Relaxed point defects in Ba2Si3Ge (Pnma)

Each is one defect in a periodic cell, named by the atoms that it adds and removes. Nearby atoms may have rearranged, and its site needn't be the most stable one. Unless it was free, the lattice is the bulk crystal's, which may come from another functional.

One interstitial Ge atom (Ba16Ge9Si24, charge +3, atomic moments summing to 0.4 μB), relaxed in r2SCAN:
49
Lattice="9.0427 -6.7876 0 9.0427 6.7876 0 0 0 11.6259" pbc="T T T"
Ge 4.214 2.875 0.224
Ge 7.284 -1.694 0.391
Ge 7.252 5.028 0.433
Ba 7.68 1.678 0.87
Si 12.733 1.768 1.009
Ba 7.527 -5.047 1.076
Si 10.756 2.964 1.626
Si 10.761 0.595 1.677
Si 11.182 -3.744 1.798
Si 2.345 0.678 1.84
Ba 4.407 -1.86 2.19
Ba 13.421 -1.32 2.348
Si 4.492 1.722 2.347
Ba 8.899 -1.626 3.55
Ba 8.883 5.125 3.535
Si 6.102 0.477 3.92
Si 5.963 2.965 3.957
Si 6.31 -3.853 4.12
Si 15.414 0.556 4.12
Si 8.01 1.802 4.385
Si 8.305 -4.999 4.729
Ba 12.134 1.748 4.72
Ba 2.689 1.744 5.065
Ge 2.693 -1.708 5.356
Ge 11.769 -1.618 5.392
Ge 6.05 1.693 6.015
Ge 15.365 1.723 6.259
Si 9.733 -1.658 6.844
Si 9.702 5.035 6.837
Ba 5.895 -1.744 6.87
Ba 14.913 -1.658 6.887
Si 2.623 -0.586 7.533
Si 11.677 -0.427 7.543
Si 11.683 3.839 7.489
Si 11.716 -2.797 7.563
Ba 9.049 1.69 7.85
Ba 9.135 -5.088 8.117
Ba 4.699 1.507 9.062
Ba 13.651 1.71 9.371
Si 7.277 -0.557 9.837
Si 7.262 -2.927 9.887
Si 7.216 3.9 9.868
Si 16.178 -0.508 9.965
Si 5.289 -1.718 10.516
Ba 10.458 -1.636 10.544
Ba 10.529 5.071 10.517
Si 14.225 -1.83 10.582
Ge 10.772 1.728 11.114
Ge 11.023 -5.049 11.304

One interstitial Ge atom (Ba16Ge9Si24, charge +1, atomic moments summing to 0.4 μB), loosely relaxed in r2SCAN:
49
Lattice="9.0427 -6.7876 0 9.0427 6.7876 0 0 0 11.6259" pbc="T T T"
Ge 7.224 -1.664 0.363
Ge 7.239 5.163 0.397
Ba 7.36 1.722 0.83
Ba 7.63 -5.053 1.023
Si 3.77 1.711 1.061
Si 12.558 1.747 1.25
Si 10.874 -3.83 1.649
Si 10.601 3.06 1.607
Si 1.771 0.563 1.652
Si 10.577 0.545 1.785
Ba 4.293 -1.718 2.123
Ba 13.433 -1.625 2.215
Ba 8.929 -1.795 3.42
Ba 8.969 5.279 3.52
Ge 9.442 2.035 3.718
Si 5.84 0.547 3.996
Si 6.872 2.685 3.966
Si 6.362 -3.867 4.075
Si 15.407 0.533 4.114
Si 8.321 -5.05 4.742
Ba 2.829 1.76 4.73
Ba 12.415 1.764 4.88
Si 7.905 0.613 5.081
Ge 11.809 -1.628 5.326
Ge 2.769 -1.634 5.357
Ge 6.147 1.863 6.156
Ge 15.415 1.76 6.263
Ba 5.965 -1.656 6.829
Si 9.797 -1.677 6.789
Si 9.807 5.18 6.843
Ba 15.016 -1.588 6.878
Si 11.816 -2.813 7.499
Si 2.749 -0.422 7.5
Si 11.734 -0.44 7.484
Si 11.774 3.991 7.524
Ba 9.165 1.816 7.93
Ba 9.205 -5.016 8.048
Ba 4.627 1.77 9.357
Ba 13.594 1.754 9.494
Si 7.201 -2.872 9.849
Si 7.232 -0.494 9.82
Si 16.247 -0.407 9.885
Si 7.211 4.004 9.857
Si 5.234 -1.646 10.464
Ba 10.429 -1.645 10.491
Si 14.272 -1.61 10.521
Ba 10.42 5.178 10.472
Ge 10.829 -5.023 11.144
Ge 10.601 1.702 11.217

One interstitial Ge atom (Ba16Ge9Si24, charge -1, atomic moments summing to 0.4 μB), loosely relaxed in r2SCAN:
49
Lattice="9.0427 -6.7876 0 9.0427 6.7876 0 0 0 11.6259" pbc="T T T"
Ge 7.293 -1.688 0.342
Ge 7.293 5.081 0.343
Ba 7.075 -5.093 0.684
Ba 7.577 1.692 1.041
Si 3.915 1.696 1.129
Si 12.699 1.688 1.079
Si 11.047 -3.732 1.635
Si 2.005 0.334 1.635
Si 10.748 0.482 1.709
Si 10.751 2.906 1.707
Ba 4.439 -1.757 2.214
Ba 13.485 -1.639 2.216
Ge 9.348 -5.094 2.762
Ba 8.95 -1.821 3.44
Ba 8.952 5.215 3.44
Si 6.345 0.499 4.045
Si 6.351 2.895 4.054
Si 6.336 -3.91 4.2
Si 15.373 0.518 4.191
Si 8.314 1.689 4.706
Ba 12.107 1.691 4.712
Ba 3.161 1.692 4.765
Si 8.245 -5.095 5.004
Ge 2.736 -1.701 5.323
Ge 11.78 -1.696 5.32
Ge 6.304 1.689 6.202
Ge 15.121 1.69 6.378
Ba 5.958 -1.698 6.8
Si 9.774 -1.717 6.817
Ba 15 -1.697 6.8
Si 9.774 5.11 6.82
Si 11.76 -2.879 7.488
Si 2.719 -0.519 7.491
Si 11.746 -0.504 7.469
Si 11.743 3.894 7.47
Ba 9.173 1.69 7.974
Ba 9.183 -5.095 8.08
Ba 13.588 1.693 9.341
Ba 4.635 1.694 9.391
Si 7.247 -2.856 9.794
Si 7.207 -0.487 9.831
Si 16.293 -0.538 9.793
Si 7.21 3.881 9.832
Si 5.262 -1.719 10.51
Ba 10.479 -1.682 10.519
Si 14.308 -1.671 10.506
Ba 10.48 5.077 10.519
Ge 10.867 -5.093 11.228
Ge 10.73 1.695 11.186

One interstitial Si atom (Ba16Ge8Si25, charge +2, atomic moments summing to 0.7 μB), loosely relaxed in r2SCAN:
49
Lattice="9.0427 -6.7876 0 9.0427 6.7876 0 0 0 11.6259" pbc="T T T"
Ge 7.223 -1.786 0.381
Ge 7.253 5.082 0.353
Ba 7.257 1.676 0.726
Ba 7.623 -5.112 1.03
Si 3.791 1.724 1.038
Si 12.595 1.698 1.358
Si 1.87 0.468 1.649
Si 10.826 -3.931 1.656
Si 10.689 0.347 1.836
Si 10.573 2.921 1.79
Ba 4.399 -1.73 2.211
Ba 13.431 -1.688 2.183
Si 9.191 1.587 3.384
Ba 8.913 5.326 3.368
Ba 8.935 -1.886 3.541
Si 6.92 0.715 3.891
Si 6.294 -3.899 4.119
Si 15.335 0.515 4.069
Si 6.485 3.036 4.107
Si 8.266 -5.103 4.74
Ba 3.031 1.661 4.681
Ba 12.252 1.616 4.888
Ge 2.753 -1.836 5.294
Ge 11.819 -1.752 5.35
Si 8.554 2.797 5.381
Ge 6.514 1.613 6.142
Ge 15.338 1.659 6.259
Si 9.723 4.726 6.677
Si 9.813 -1.768 6.839
Ba 14.984 -1.683 6.842
Ba 5.985 -1.776 6.854
Si 2.544 -0.614 7.422
Si 11.775 -2.992 7.475
Si 11.8 -0.623 7.54
Si 11.771 3.803 7.491
Ba 9.15 -5.161 8.012
Ba 9.228 1.461 8.231
Ba 4.621 1.606 9.275
Ba 13.604 1.622 9.544
Si 7.179 -0.633 9.847
Si 16.234 -0.509 9.835
Si 7.231 3.904 9.809
Si 7.2 -3.001 9.866
Si 5.209 -1.809 10.507
Ba 10.446 -1.805 10.536
Si 14.282 -1.745 10.498
Ba 10.417 5.052 10.512
Ge 10.852 -5.136 11.141
Ge 10.626 1.614 11.366

One interstitial Si atom (Ba16Ge8Si25, charge +4), loosely relaxed in r2SCAN:
49
Lattice="9.0427 -6.7876 0 9.0427 6.7876 0 0 0 11.6259" pbc="T T T"
Si 4.148 3.013 0.28
Ge 7.269 -1.71 0.386
Ge 7.249 4.899 0.467
Ba 7.706 1.622 0.867
Si 12.739 1.784 0.989
Ba 7.527 -5.037 1.127
Si 10.757 2.967 1.618
Si 10.776 0.599 1.665
Si 11.218 -3.686 1.787
Si 2.417 0.716 1.764
Ba 4.414 -1.851 2.203
Si 4.544 1.779 2.238
Ba 13.441 -1.272 2.384
Ba 8.898 -1.616 3.547
Ba 8.876 5.103 3.546
Si 6.106 0.477 3.88
Si 5.939 2.972 3.93
Si 6.306 -3.856 4.128
Si 15.441 0.554 4.132
Si 7.985 1.815 4.379
Si 8.318 -4.977 4.735
Ba 12.155 1.758 4.727
Ba 2.67 1.759 5.051
Ge 2.664 -1.691 5.39
Ge 11.783 -1.62 5.39
Ge 6.012 1.682 5.979
Ge 15.386 1.715 6.266
Si 9.744 -1.679 6.835
Ba 5.887 -1.762 6.861
Ba 14.937 -1.666 6.869
Si 9.681 5.055 6.884
Si 11.676 -0.426 7.532
Si 11.667 3.854 7.517
Si 11.738 -2.795 7.569
Si 2.61 -0.566 7.563
Ba 9.055 1.675 7.828
Ba 9.116 -5.057 8.14
Ba 4.737 1.483 9.091
Ba 13.639 1.712 9.349
Si 7.272 -0.597 9.82
Si 7.226 -2.962 9.895
Si 7.224 3.838 9.872
Si 16.035 -0.577 10.065
Si 5.271 -1.731 10.519
Ba 10.438 -1.61 10.519
Ba 10.588 5.064 10.521
Si 14.156 -2.009 10.576
Ge 10.777 1.736 11.1
Ge 11.145 -4.948 11.259

One interstitial Si atom (Ba16Ge8Si25, charge -2), loosely relaxed in r2SCAN:
49
Lattice="9.0427 -6.7876 0 9.0427 6.7876 0 0 0 11.6259" pbc="T T T"
Ge 7.279 -1.757 0.389
Ge 7.273 5.085 0.389
Ba 7.161 1.668 0.755
Ba 7.579 -5.13 1.081
Si 3.681 1.663 1.118
Si 12.913 1.669 1.117
Si 10.958 0.346 1.617
Si 10.959 2.994 1.612
Si 10.765 -3.913 1.751
Si 1.724 0.457 1.753
Ba 13.455 -1.763 2.246
Ba 4.417 -1.684 2.247
Si 9.414 1.672 2.837
Ba 8.954 -1.585 3.466
Ba 8.952 4.932 3.464
Si 6.329 -3.918 4.081
Si 15.365 0.473 4.072
Si 6.424 0.499 4.273
Si 6.424 2.845 4.288
Si 8.297 -5.125 4.724
Ba 3.128 1.663 4.765
Ba 12.135 1.665 4.811
Si 8.389 1.67 5.023
Ge 2.723 -1.704 5.351
Ge 11.762 -1.741 5.357
Ge 15.333 1.664 6.226
Ge 6.022 1.661 6.446
Ba 5.947 -1.703 6.841
Ba 14.991 -1.742 6.839
Si 9.757 -1.719 6.865
Si 9.76 5.063 6.858
Si 11.736 -2.937 7.505
Si 11.745 -0.555 7.52
Si 2.7 -0.517 7.504
Si 11.742 3.889 7.511
Ba 9.165 -5.13 7.997
Ba 9.134 1.664 8.109
Ba 4.565 1.661 9.365
Ba 13.675 1.664 9.394
Si 7.243 -0.571 9.846
Si 7.234 3.901 9.846
Si 7.214 -2.945 9.869
Si 16.254 -0.514 9.867
Si 5.261 -1.72 10.542
Ba 10.468 -1.736 10.543
Si 14.298 -1.728 10.542
Ba 10.463 5.076 10.539
Ge 10.747 -5.122 11.224
Ge 10.892 1.668 11.158

One interstitial Si atom (Ba16Ge8Si25, charge +3, atomic moments summing to 0.4 μB), loosely relaxed in r2SCAN:
49
Lattice="9.0427 -6.7876 0 9.0427 6.7876 0 0 0 11.6259" pbc="T T T"
Si 4.182 2.866 0.263
Ge 7.281 -1.699 0.386
Ge 7.254 4.991 0.446
Ba 7.687 1.656 0.86
Si 12.731 1.779 1.006
Ba 7.541 -5.041 1.079
Si 10.749 2.971 1.621
Si 10.762 0.601 1.681
Si 11.213 -3.716 1.755
Si 2.336 0.705 1.847
Ba 4.391 -1.855 2.177
Si 4.494 1.734 2.311
Ba 13.417 -1.292 2.35
Ba 8.917 -1.613 3.54
Ba 8.902 5.129 3.556
Si 6.12 0.484 3.913
Si 5.97 2.972 3.954
Si 6.313 -3.849 4.118
Si 15.425 0.562 4.119
Si 8.022 1.812 4.385
Si 8.309 -4.989 4.744
Ba 12.131 1.75 4.707
Ba 2.695 1.749 5.04
Ge 2.686 -1.699 5.357
Ge 11.768 -1.619 5.384
Ge 6.051 1.697 6.01
Ge 15.36 1.728 6.258
Si 9.731 -1.666 6.838
Ba 5.897 -1.744 6.876
Ba 14.902 -1.645 6.885
Si 9.703 5.046 6.852
Si 2.631 -0.576 7.533
Si 11.671 -0.428 7.534
Si 11.686 3.846 7.486
Si 11.715 -2.802 7.555
Ba 9.064 1.686 7.843
Ba 9.126 -5.106 8.127
Ba 4.702 1.509 9.101
Ba 13.632 1.728 9.367
Si 7.278 -0.559 9.833
Si 7.259 -2.931 9.881
Si 7.236 3.887 9.867
Si 16.06 -0.527 10.003
Si 5.287 -1.717 10.508
Ba 10.448 -1.626 10.535
Ba 10.549 5.07 10.519
Si 14.202 -1.999 10.636
Ge 10.766 1.726 11.115
Ge 11.11 -5.055 11.275

One interstitial Si atom (Ba16Ge8Si25, charge +1, atomic moments summing to 0.4 μB), loosely relaxed in r2SCAN:
49
Lattice="9.0427 -6.7876 0 9.0427 6.7876 0 0 0 11.6259" pbc="T T T"
Ge 7.252 5.077 0.346
Ge 7.235 -1.779 0.399
Ba 7.295 1.685 0.72
Ba 7.629 -5.123 1.054
Si 3.771 1.7 1.074
Si 12.615 1.684 1.314
Si 10.812 -3.928 1.679
Si 1.839 0.454 1.688
Si 10.625 2.978 1.75
Si 10.727 0.282 1.794
Ba 4.38 -1.746 2.223
Ba 13.406 -1.68 2.161
Si 9.292 1.564 3.295
Ba 8.919 5.218 3.37
Ba 8.97 -1.834 3.544
Si 6.945 0.796 3.845
Si 6.33 -3.9 4.127
Si 15.364 0.505 4.065
Si 6.236 3.017 4.146
Si 8.296 -5.117 4.74
Ba 2.976 1.669 4.703
Ba 12.276 1.623 4.863
Si 8.335 2.679 5.243
Ge 2.75 -1.786 5.309
Ge 11.828 -1.744 5.366
Ge 6.398 1.494 6.142
Ge 15.365 1.643 6.259
Si 9.752 4.894 6.725
Ba 15.017 -1.694 6.832
Ba 5.958 -1.808 6.881
Si 9.821 -1.766 6.858
Si 11.796 -2.974 7.495
Si 2.652 -0.593 7.471
Si 11.752 3.82 7.487
Si 11.802 -0.606 7.552
Ba 9.18 -5.161 8.017
Ba 9.226 1.51 8.161
Ba 4.618 1.61 9.326
Ba 13.598 1.627 9.539
Si 16.238 -0.508 9.835
Si 7.242 3.906 9.801
Si 7.208 -2.997 9.884
Si 7.203 -0.629 9.856
Si 5.227 -1.792 10.53
Ba 10.443 -1.785 10.55
Si 14.287 -1.751 10.482
Ba 10.438 5.042 10.528
Ge 10.835 -5.147 11.174
Ge 10.649 1.621 11.34

One interstitial Si atom (Ba16Ge8Si25, charge -1, atomic moments summing to 0.4 μB), loosely relaxed in r2SCAN:
49
Lattice="9.0427 -6.7876 0 9.0427 6.7876 0 0 0 11.6259" pbc="T T T"
Ge 7.286 -1.74 0.377
Ge 7.283 5.076 0.376
Ba 7.115 1.666 0.727
Ba 7.576 -5.123 1.074
Si 3.665 1.661 1.112
Si 12.922 1.672 1.174
Si 10.756 -3.91 1.742
Si 10.997 0.319 1.691
Si 1.711 0.456 1.746
Si 10.994 3.018 1.691
Ba 13.466 -1.773 2.24
Ba 4.428 -1.679 2.24
Si 9.382 1.666 2.801
Ba 8.945 -1.604 3.477
Ba 8.941 4.944 3.478
Si 6.348 -3.92 4.088
Si 15.385 0.471 4.08
Si 6.333 0.492 4.211
Si 6.339 2.85 4.22
Si 8.312 -5.126 4.739
Ba 3.07 1.664 4.747
Ba 12.207 1.663 4.8
Si 8.28 1.666 4.96
Ge 2.739 -1.721 5.353
Ge 11.782 -1.726 5.355
Ge 15.347 1.663 6.236
Ge 6.114 1.663 6.4
Ba 5.955 -1.725 6.837
Ba 14.998 -1.721 6.835
Si 9.776 5.053 6.85
Si 9.776 -1.712 6.852
Si 11.748 -2.922 7.504
Si 2.708 -0.531 7.504
Si 11.76 -0.547 7.526
Si 11.756 3.881 7.522
Ba 9.176 -5.126 8.008
Ba 9.176 1.662 8.087
Ba 4.56 1.663 9.378
Ba 13.665 1.666 9.442
Si 7.247 -0.571 9.829
Si 7.242 3.907 9.829
Si 7.207 -2.941 9.866
Si 16.247 -0.511 9.865
Si 5.26 -1.706 10.537
Si 14.299 -1.741 10.538
Ba 10.473 -1.736 10.555
Ba 10.47 5.077 10.555
Ge 10.737 -5.121 11.221
Ge 10.848 1.668 11.266

Ba in place of one Ge atom (Ba17Ge7Si24, charge +2), loosely relaxed in r2SCAN:
48
Lattice="9.0427 -6.7876 0 9.0427 6.7876 0 0 0 11.6259" pbc="T T T"
Ge 7.418 -1.782 0.431
Ge 7.408 5.188 0.433
Ba 7.051 -5.092 1.129
Ba 7.607 1.698 1.078
Si 12.716 1.695 1.118
Si 3.929 1.697 1.219
Si 11.054 -3.863 1.637
Si 2.011 0.472 1.644
Si 10.764 0.512 1.808
Si 10.763 2.884 1.806
Ba 4.362 -1.661 2.194
Ba 13.415 -1.711 2.203
Ba 8.925 -1.809 3.599
Ba 8.924 5.217 3.596
Si 6.062 -3.879 4.074
Si 6.323 0.486 4.108
Si 15.108 0.485 4.07
Si 6.324 2.908 4.113
Si 8.059 -5.089 4.44
Ba 3.171 1.694 4.716
Si 8.279 1.696 4.737
Ba 11.952 1.691 4.819
Ge 11.785 -1.82 5.479
Ge 2.744 -1.565 5.483
Ge 6.239 1.694 6.244
Ge 15.201 1.693 6.169
Ba 5.919 -1.689 6.91
Si 9.762 -1.707 6.947
Ba 14.956 -1.702 6.913
Si 9.763 5.094 6.948
Ba 9.097 -5.096 7.371
Si 11.745 -0.534 7.573
Si 11.75 3.928 7.574
Si 11.709 -2.913 7.725
Si 2.662 -0.483 7.733
Ba 9.157 1.69 8.025
Ba 13.699 1.697 9.406
Ba 4.884 1.688 9.5
Si 7.467 -2.955 9.849
Si 16.504 -0.437 9.847
Si 7.333 -0.585 9.918
Si 7.326 3.979 9.927
Ba 10.047 -5.101 10.558
Si 5.426 -1.892 10.566
Ba 10.611 -1.47 10.647
Si 14.459 -1.497 10.564
Ba 10.602 4.865 10.656
Ge 10.726 1.697 11.273

Ba in place of one Ge atom (Ba17Ge7Si24, charge +4), loosely relaxed in r2SCAN:
48
Lattice="9.0427 -6.7876 0 9.0427 6.7876 0 0 0 11.6259" pbc="T T T"
Ge 7.508 -1.876 0.413
Ge 7.501 5.268 0.409
Ba 7.798 1.697 0.964
Si 12.686 1.694 1.064
Ba 6.837 -5.092 1.22
Si 11.617 -3.973 1.475
Si 2.596 0.587 1.452
Si 10.753 0.507 1.73
Si 10.754 2.89 1.725
Si 4.695 1.711 2.011
Ba 4.438 -1.85 2.214
Ba 13.488 -1.533 2.213
Ba 8.851 -1.703 3.613
Ba 8.845 5.099 3.615
Si 6.018 0.465 4.035
Si 6.017 2.93 4.041
Si 6.124 -3.873 4.166
Si 15.163 0.487 4.161
Si 8.125 -5.092 4.487
Si 7.997 1.697 4.535
Ba 11.974 1.694 4.736
Ba 2.883 1.693 4.916
Ge 11.76 -1.791 5.421
Ge 2.716 -1.603 5.421
Ge 6.032 1.694 6.168
Ge 15.242 1.697 6.233
Ba 5.852 -1.662 6.92
Si 9.731 -1.709 6.914
Ba 14.891 -1.722 6.922
Si 9.732 5.098 6.917
Ba 9.1 -5.093 7.494
Si 11.699 -0.487 7.492
Si 11.702 3.879 7.493
Si 11.7 -2.879 7.662
Si 2.657 -0.517 7.665
Ba 9.038 1.69 7.873
Ba 13.671 1.693 9.35
Si 7.436 -2.935 9.766
Si 16.473 -0.458 9.764
Ba 4.754 1.696 9.797
Si 7.34 -0.573 9.964
Si 7.34 3.966 9.96
Ba 10.665 -1.46 10.542
Ba 10.658 4.858 10.544
Si 5.449 -1.915 10.611
Si 14.485 -1.481 10.599
Ba 9.644 -5.093 10.908
Ge 10.765 1.698 11.186

Ba in place of one Ge atom (Ba17Ge7Si24, charge +3, atomic moments summing to 0.3 μB), relaxed in r2SCAN:
48
Lattice="9.0427 -6.7876 0 9.0427 6.7876 0 0 0 11.6259" pbc="T T T"
Ge 7.501 -1.88 0.407
Ge 7.499 5.281 0.405
Ba 7.785 1.699 0.985
Si 12.691 1.693 1.061
Ba 6.82 -5.085 1.221
Si 11.581 -3.944 1.499
Si 2.549 0.555 1.492
Si 10.763 0.508 1.74
Si 10.766 2.888 1.736
Si 4.653 1.706 1.916
Ba 4.443 -1.833 2.218
Ba 13.481 -1.558 2.22
Ba 8.879 -1.75 3.582
Ba 8.879 5.149 3.581
Si 6.05 0.469 3.992
Si 6.046 2.928 3.994
Si 6.119 -3.873 4.16
Si 15.159 0.485 4.153
Si 8.118 -5.092 4.484
Si 8.02 1.701 4.529
Ba 2.893 1.695 4.838
Ba 11.974 1.694 4.761
Ge 11.762 -1.771 5.431
Ge 2.72 -1.62 5.432
Ge 6.026 1.698 6.127
Ge 15.247 1.694 6.229
Si 9.729 -1.691 6.907
Ba 14.892 -1.739 6.914
Ba 5.852 -1.647 6.914
Si 9.73 5.081 6.909
Ba 9.104 -5.094 7.501
Si 11.693 -0.482 7.517
Si 11.696 3.872 7.515
Si 11.691 -2.871 7.668
Si 2.649 -0.527 7.673
Ba 9.004 1.694 7.892
Ba 13.684 1.696 9.346
Si 7.459 -2.928 9.764
Si 16.493 -0.463 9.762
Si 7.32 -0.566 9.964
Ba 4.698 1.689 9.976
Si 7.32 3.961 9.966
Si 5.45 -1.936 10.601
Ba 10.68 -1.464 10.566
Si 14.486 -1.46 10.598
Ba 10.674 4.854 10.563
Ba 9.713 -5.095 10.875
Ge 10.76 1.697 11.192

Ba in place of one Ge atom (Ba17Ge7Si24, charge +1, atomic moments summing to 0.3 μB), relaxed in r2SCAN:
48
Lattice="9.0427 -6.7876 0 9.0427 6.7876 0 0 0 11.6259" pbc="T T T"
Ge 7.393 -1.767 0.43
Ge 7.387 5.173 0.432
Si 3.716 1.696 0.976
Ba 7.611 1.698 1.098
Si 12.759 1.698 1.113
Ba 7.142 -5.086 1.17
Si 10.884 -3.886 1.731
Si 1.84 0.498 1.74
Si 10.801 0.514 1.801
Si 10.798 2.883 1.799
Ba 13.392 -1.783 2.202
Ba 4.348 -1.605 2.198
Ba 8.921 -1.811 3.599
Ba 8.922 5.216 3.598
Si 6.048 -3.88 4.063
Si 6.379 0.499 4.112
Si 15.096 0.489 4.059
Si 6.382 2.897 4.119
Si 8.046 -5.086 4.474
Ba 3.221 1.698 4.666
Si 8.335 1.694 4.782
Ba 11.958 1.695 4.819
Ge 11.796 -1.807 5.475
Ge 2.755 -1.575 5.478
Ge 15.182 1.694 6.17
Ge 6.312 1.692 6.262
Ba 5.929 -1.685 6.897
Si 9.775 -1.7 6.938
Ba 14.97 -1.705 6.901
Si 9.775 5.087 6.936
Ba 9.1 -5.097 7.409
Si 11.759 -0.54 7.588
Si 11.762 3.931 7.583
Si 11.715 -2.918 7.71
Si 2.666 -0.48 7.721
Ba 9.19 1.695 8.074
Ba 4.897 1.689 9.435
Ba 13.719 1.695 9.411
Si 7.457 -2.94 9.849
Si 16.493 -0.453 9.846
Si 7.334 -0.569 9.917
Si 7.331 3.962 9.925
Si 5.413 -1.855 10.55
Si 14.449 -1.537 10.549
Ba 10.081 -5.099 10.563
Ba 10.602 -1.491 10.672
Ba 10.595 4.882 10.677
Ge 10.764 1.696 11.263

Ba in place of one Si atom (Ba17Ge8Si23, charge +2, atomic moments summing to 0.7 μB), loosely relaxed in r2SCAN:
48
Lattice="9.0427 -6.7876 0 9.0427 6.7876 0 0 0 11.6259" pbc="T T T"
Ge 7.199 -1.56 0.504
Ge 7.168 4.897 0.524
Ba 4.792 1.77 0.809
Ba 7.518 -5.1 1.084
Ba 8.164 1.656 1.12
Si 12.947 1.711 1.064
Si 10.842 -3.918 1.679
Si 1.825 0.526 1.676
Si 10.997 0.52 1.72
Si 10.986 2.888 1.713
Ba 4.359 -1.846 2.345
Ba 13.392 -1.51 2.374
Ba 8.903 -1.69 3.581
Ba 8.91 5.09 3.567
Si 6.226 0.509 3.901
Si 6.22 2.903 3.925
Si 15.376 0.512 4.148
Si 6.323 -3.902 4.152
Si 8.193 1.704 4.596
Si 8.306 -5.084 4.761
Ba 2.907 1.691 4.797
Ba 12.106 1.697 4.814
Ge 2.694 -1.742 5.393
Ge 11.745 -1.658 5.395
Ge 6.198 1.684 6.055
Ge 15.359 1.692 6.291
Ba 5.918 -1.693 6.87
Ba 14.962 -1.712 6.864
Si 9.736 -1.626 6.88
Si 9.724 4.991 6.874
Si 11.664 -2.871 7.522
Si 2.599 -0.544 7.525
Si 11.741 -0.501 7.571
Si 11.737 3.876 7.563
Ba 9.114 1.68 7.973
Ba 9.103 -5.102 8.13
Ba 4.565 1.659 8.952
Ba 13.732 1.683 9.386
Si 7.084 -2.761 9.995
Si 16.115 -0.671 10.017
Si 7.195 -0.378 9.962
Si 7.154 3.73 9.977
Si 14.18 -1.926 10.648
Ba 10.447 -1.698 10.576
Si 5.164 -1.469 10.645
Ba 10.442 5.09 10.578
Ge 10.736 -5.09 11.188
Ge 10.983 1.696 11.173

Ba in place of one Si atom (Ba17Ge8Si23, charge +4), loosely relaxed in r2SCAN:
48
Lattice="9.0427 -6.7876 0 9.0427 6.7876 0 0 0 11.6259" pbc="T T T"
Ge 7.201 -1.541 0.541
Ge 7.168 4.887 0.548
Ba 4.932 1.728 0.754
Si 12.949 1.706 1.038
Ba 7.31 -5.1 1.084
Ba 8.228 1.669 1.176
Si 10.857 -3.94 1.667
Si 1.824 0.542 1.659
Si 11.016 0.516 1.717
Si 11.008 2.888 1.705
Ba 4.366 -1.862 2.383
Ba 13.396 -1.503 2.401
Ba 8.91 -1.634 3.612
Ba 8.909 5.041 3.598
Si 6.203 0.512 3.892
Si 6.202 2.901 3.913
Si 6.356 -3.898 4.109
Si 15.399 0.508 4.104
Si 8.368 -5.093 4.611
Si 8.18 1.702 4.604
Ba 12.091 1.691 4.803
Ba 2.915 1.69 4.86
Ge 2.71 -1.722 5.417
Ge 11.756 -1.678 5.418
Ge 6.201 1.686 6.045
Ge 15.434 1.694 6.227
Ba 5.947 -1.693 6.857
Ba 14.992 -1.706 6.856
Si 9.747 -1.629 6.904
Si 9.742 5.004 6.897
Si 11.678 -2.858 7.567
Si 2.626 -0.556 7.573
Si 11.76 -0.487 7.57
Si 11.756 3.863 7.564
Ba 9.118 1.684 7.983
Ba 9.094 -5.099 8.065
Ba 4.604 1.672 8.897
Ba 13.731 1.687 9.348
Si 7.055 -2.717 10.006
Si 16.085 -0.699 10.026
Si 7.165 -0.318 10.022
Si 7.141 3.688 10.02
Ba 10.413 -1.639 10.542
Ba 10.404 5.023 10.546
Si 14.163 -1.948 10.655
Si 5.144 -1.457 10.67
Ge 10.505 -5.089 11.236
Ge 10.988 1.689 11.165

Ba in place of one Si atom (Ba17Ge8Si23, charge -2), loosely relaxed in r2SCAN:
48
Lattice="9.0427 -6.7876 0 9.0427 6.7876 0 0 0 11.6259" pbc="T T T"
Ge 7.192 -1.611 0.456
Ge 7.176 4.946 0.489
Ba 4.733 1.939 0.926
Ba 7.712 -5.105 1.105
Ba 8.083 1.645 1.13
Si 12.935 1.689 1.074
Si 10.806 -3.871 1.689
Si 1.861 0.513 1.7
Si 10.979 0.504 1.739
Si 10.984 2.911 1.697
Ba 4.406 -1.776 2.354
Ba 13.449 -1.54 2.431
Ba 8.887 -1.728 3.518
Ba 8.888 5.122 3.522
Si 6.204 0.474 3.906
Si 6.216 2.927 3.943
Si 6.301 -3.887 4.153
Si 15.364 0.486 4.159
Si 8.177 1.678 4.606
Ba 2.9 1.697 4.696
Si 8.281 -5.076 4.784
Ba 12.104 1.709 4.79
Ge 2.667 -1.749 5.372
Ge 11.724 -1.65 5.376
Ge 6.185 1.673 6.088
Ge 15.33 1.682 6.308
Ba 5.92 -1.702 6.858
Ba 14.942 -1.745 6.869
Si 9.724 -1.599 6.868
Si 9.719 5.001 6.888
Si 11.641 -2.874 7.503
Si 2.614 -0.527 7.493
Si 11.735 -0.488 7.555
Si 11.734 3.883 7.563
Ba 9.079 1.687 8.004
Ba 9.085 -5.119 8.19
Ba 4.569 1.635 9.034
Ba 13.726 1.649 9.383
Si 7.22 -0.455 9.907
Si 7.079 -2.838 9.951
Si 16.218 -0.656 9.964
Si 7.109 3.731 9.971
Ba 10.494 -1.783 10.634
Si 14.19 -1.799 10.618
Si 5.165 -1.504 10.602
Ba 10.491 5.146 10.638
Ge 10.795 -5.105 11.177
Ge 10.954 1.665 11.178
